Relaxed point defects in TaCoB2 (Pnma)

Each is one defect in a periodic cell, named by the atoms that it adds and removes. Nearby atoms may have rearranged, and its site needn't be the most stable one. Unless it was free, the lattice is the bulk crystal's, which may come from another functional.

Cu in place of one Ta atom (B48Co24CuTa23, net moment 1.6 μB), relaxed in r2SCAN:
96
Lattice="-5.9017 0 8.1075 -5.9017 0 -8.1075 5.9017 -9.4217 0" pbc="T T T"
B -4.28 -2.325 -7.492
Co -2.994 -3.915 -7.184
Ta -0.816 -8.635 -7.032
B -4.921 -0.779 -6.722
B -1.974 -7.059 -5.441
B -1.984 -3.917 -5.438
Ta -3.769 -5.494 -5.124
Ta -3.762 -2.35 -5.124
Co -0.049 -7.043 -4.977
Co -5.951 -0.805 -4.977
B -1.35 -8.635 -4.669
B -1.379 -5.486 -4.66
B -4.53 -7.077 -3.45
B 1.362 -7.059 -3.427
B -4.537 -3.932 -3.437
B -4.54 -0.79 -3.427
Co -5.857 -5.524 -3.152
Co 0.048 -8.635 -3.149
Co 0.036 -5.489 -3.123
Co -5.866 -2.359 -3.123
Ta -2.133 -7.071 -2.981
Ta -2.147 -3.927 -2.972
Ta -8.035 -0.777 -2.981
Ta -2.153 -0.783 -2.967
B -3.931 -8.635 -2.683
B 1.977 -8.635 -2.659
B -3.923 -5.502 -2.662
B -3.928 -2.36 -2.664
B -0.975 -8.635 -1.402
B -6.868 -5.491 -1.388
B -0.966 -5.494 -1.375
B -6.868 -2.354 -1.375
B -0.966 -2.358 -1.388
Ta -5.108 -7.064 -1.077
Ta 0.808 -7.07 -1.068
Ta -5.09 -3.927 -1.07
Ta 0.812 -3.921 -1.07
Ta -5.093 -0.779 -1.068
Co -2.927 -8.635 -0.966
Co 3.006 -8.635 -0.909
Co -2.895 -5.534 -0.912
Co -2.895 -2.364 -0.918
Co -8.797 -2.314 -0.912
B -1.568 -7.097 -0.595
B -7.485 -3.911 -0.604
B -1.583 -3.937 -0.604
B -7.469 -0.751 -0.595
B -1.585 -0.788 -0.605
B -4.332 -8.635 0.602
B 1.629 -8.635 0.609
B -4.28 -5.524 0.615
B 1.579 -5.487 0.613
B -4.323 -2.362 0.613
Cu -0.636 -8.635 0.925
Co -2.956 -7.161 0.943
Co 2.91 -7.053 0.923
Co -2.994 -3.933 0.923
Co -2.991 -0.795 0.923
Co -8.857 -0.687 0.943
Ta -6.698 -5.497 1.076
Ta -0.806 -5.526 1.078
Ta -0.796 -2.351 1.076
Ta -6.708 -2.322 1.077
B -4.921 -7.069 1.385
B 0.982 -7.044 1.382
B -4.93 -3.919 1.385
B 0.972 -3.929 1.385
B -4.92 -0.804 1.382
B -1.999 -7.054 2.696
B -1.984 -3.932 2.669
B -7.901 -0.794 2.696
B -1.974 -0.789 2.667
Ta -3.807 -8.635 3.02
Ta 2.183 -8.635 2.992
Ta -3.762 -5.499 2.984
Ta -3.769 -2.355 2.983
Co -0.052 -7.156 3.103
Co -5.952 -3.929 3.134
Co -0.05 -3.919 3.134
Co -5.953 -0.692 3.103
B -1.424 -8.635 3.435
B -1.363 -5.509 3.443
B -1.379 -2.363 3.447
B -7.265 -2.339 3.443
B -4.537 -3.916 4.67
B -4.53 -0.771 4.657
Co 0.026 -8.635 4.981
Co -5.857 -2.325 4.956
Ta -2.153 -7.065 5.141
Ta -2.147 -3.922 5.135
B -3.928 -5.488 5.444
B -3.923 -2.347 5.445
B -0.97 -8.635 6.729
Ta -5.108 -0.784 7.03
Co -2.895 -5.485 7.19
B -1.585 -7.06 7.503

Cu in place of one Co atom (B48Co23CuTa24), relaxed in r2SCAN:
96
Lattice="-5.9017 0 8.1075 -5.9017 0 -8.1075 5.9017 -9.4217 0" pbc="T T T"
B -4.321 -2.361 -7.494
Co -2.998 -3.933 -7.19
Ta -0.78 -8.637 -7.011
B -4.924 -0.787 -6.721
B -1.981 -7.07 -5.437
B -1.981 -3.926 -5.44
Ta -3.762 -5.499 -5.128
Ta -3.757 -2.355 -5.124
Co -0.046 -7.062 -4.975
Co -5.948 -0.789 -4.975
B -1.373 -8.637 -4.662
B -1.37 -5.496 -4.665
B -4.532 -7.062 -3.442
B 1.372 -7.067 -3.441
B -4.53 -3.922 -3.442
B -4.53 -0.784 -3.441
Co 0.025 -8.637 -3.132
Co -5.854 -5.492 -3.13
Co 0.047 -5.495 -3.134
Co -5.855 -2.357 -3.134
Ta -2.143 -7.066 -2.979
Ta -2.142 -3.925 -2.981
Ta -8.045 -0.786 -2.979
Ta -2.127 -0.79 -2.987
B -3.919 -8.637 -2.669
B 1.956 -8.637 -2.731
B -3.92 -5.492 -2.668
B -3.919 -2.351 -2.67
B -0.985 -8.637 -1.385
B -6.865 -5.494 -1.381
B -0.974 -5.492 -1.386
B -6.875 -2.36 -1.386
B -0.963 -2.358 -1.381
Ta -5.077 -7.061 -1.072
Ta 0.777 -7.058 -1.075
Ta -5.085 -3.92 -1.072
Ta 0.817 -3.931 -1.072
Ta -5.125 -0.793 -1.075
Co -2.91 -8.637 -0.922
Cu 2.942 -8.637 -0.929
Co -2.904 -5.491 -0.921
Co -8.806 -2.36 -0.921
Co -2.904 -2.333 -0.924
B -1.585 -7.064 -0.61
B -7.483 -3.933 -0.61
B -1.582 -3.919 -0.61
B -7.487 -0.788 -0.61
B -1.536 -0.803 -0.603
B -4.316 -8.637 0.61
B 1.521 -8.637 0.641
B -4.321 -5.49 0.613
B 1.583 -5.505 0.609
B -4.319 -2.347 0.609
Co -2.994 -7.053 0.919
Co 2.911 -7.073 0.924
Co -2.998 -3.919 0.917
Co -8.896 -0.798 0.919
Co -2.99 -0.778 0.924
Ta -0.826 -8.637 1.078
Ta -6.709 -5.496 1.072
Ta -0.811 -5.493 1.075
Ta -6.712 -2.358 1.075
Ta -0.808 -2.356 1.072
B -4.924 -7.064 1.387
B 0.97 -7.072 1.382
B -4.929 -3.92 1.389
B 0.972 -3.932 1.389
B -4.932 -0.78 1.382
B -1.982 -7.067 2.667
B -1.981 -3.926 2.667
B -7.884 -0.785 2.667
B -1.981 -0.781 2.67
Ta -3.76 -8.637 2.965
Ta 2.138 -8.637 2.98
Ta -3.757 -5.496 2.983
Ta -3.762 -2.352 2.98
Co -0.049 -7.066 3.136
Co -5.947 -3.929 3.134
Co -0.046 -3.923 3.134
Co -5.951 -0.785 3.136
B -1.369 -8.637 3.441
B -1.37 -5.494 3.44
B -7.271 -2.357 3.44
B -1.37 -2.355 3.443
B -4.53 -3.929 4.666
B -4.532 -0.789 4.666
Co 0.05 -8.637 4.977
Co -5.854 -2.36 4.977
Ta -2.127 -7.062 5.12
Ta -2.142 -3.927 5.127
B -3.919 -5.501 5.438
B -3.92 -2.359 5.439
B -0.958 -8.637 6.722
Ta -5.077 -0.79 7.035
Co -2.904 -5.518 7.184
B -1.536 -7.048 7.505

Cu in place of one B atom (B47Co24CuTa24), relaxed in r2SCAN:
96
Lattice="-5.9017 0 8.1075 -5.9017 0 -8.1075 5.9017 -9.4217 0" pbc="T T T"
B -4.367 -2.378 -7.514
Co -2.989 -3.852 -7.18
Ta -0.936 -8.635 -7.02
B -4.948 -0.924 -6.677
B -1.981 -7.061 -5.44
B -1.976 -3.921 -5.43
Ta -3.759 -5.49 -5.138
Ta -3.763 -2.369 -5.094
Co -0.048 -7.056 -4.968
Co -5.95 -0.792 -4.968
B -1.363 -8.635 -4.663
B -1.37 -5.492 -4.665
B -4.528 -7.065 -3.453
B 1.378 -7.063 -3.431
B -4.527 -3.927 -3.443
B -4.524 -0.786 -3.431
Co 0.066 -8.635 -3.138
Co -5.858 -5.475 -3.147
Co 0.052 -5.491 -3.131
Co -5.849 -2.357 -3.131
Ta -2.137 -7.066 -2.994
Ta -2.139 -3.928 -2.98
Ta -8.038 -0.782 -2.994
Ta -2.131 -0.788 -2.965
B -3.924 -8.635 -2.666
B 1.991 -8.635 -2.654
B -3.92 -5.496 -2.689
B -3.914 -2.357 -2.658
B -0.914 -8.635 -1.388
B -6.885 -5.474 -1.392
B -0.966 -5.5 -1.386
B -0.983 -2.374 -1.392
B -6.867 -2.349 -1.386
Ta 0.828 -7.058 -1.066
Ta -5.136 -7.02 -1.131
Ta -5.098 -3.917 -1.08
Ta 0.804 -3.932 -1.08
Ta -5.074 -0.79 -1.066
Co -2.815 -8.635 -0.972
Co -2.908 -5.514 -0.957
Co -8.81 -2.334 -0.957
Co 2.998 -8.635 -0.913
Co -2.907 -2.378 -0.911
B -1.554 -7.059 -0.616
B -7.486 -3.902 -0.615
B -1.584 -3.946 -0.615
B -7.455 -0.789 -0.616
B -1.586 -0.797 -0.612
Cu -4.376 -8.635 0.638
B 1.576 -8.635 0.61
B -4.367 -5.47 0.593
B 1.598 -5.48 0.613
B -4.304 -2.368 0.613
Co 2.9 -7.054 0.92
Co -2.989 -3.996 0.928
Co -3.002 -0.794 0.92
Co -2.934 -6.89 0.952
Co -8.836 -0.958 0.952
Ta -0.835 -8.635 1.071
Ta -6.733 -5.478 1.068
Ta -0.766 -5.495 1.078
Ta -6.668 -2.354 1.078
Ta -0.832 -2.371 1.068
B 0.974 -7.071 1.382
B -4.949 -6.924 1.431
B -4.928 -3.905 1.383
B 0.974 -3.943 1.383
B -4.928 -0.777 1.382
B -1.966 -7.059 2.694
B -1.976 -3.927 2.677
B -7.868 -0.79 2.694
B -1.981 -0.787 2.667
Ta -3.716 -8.635 3.046
Ta 2.15 -8.635 2.978
Ta -3.763 -5.48 3.013
Ta -3.759 -2.358 2.969
Co -0.033 -7.068 3.131
Co -5.946 -3.93 3.128
Co -0.044 -3.918 3.128
Co -5.934 -0.781 3.131
B -1.36 -8.635 3.449
B -1.37 -2.357 3.442
B -1.361 -5.493 3.453
B -7.262 -2.355 3.453
B -4.527 -3.922 4.664
B -4.528 -0.783 4.654
Co 0.044 -8.635 4.971
Co -5.858 -2.374 4.96
Ta -2.131 -7.06 5.143
Ta -2.139 -3.921 5.127
B -3.914 -5.491 5.449
B -3.92 -2.353 5.419
B -0.968 -8.635 6.731
Ta -5.136 -0.828 6.977
Co -2.907 -5.471 7.196
B -1.586 -7.051 7.495
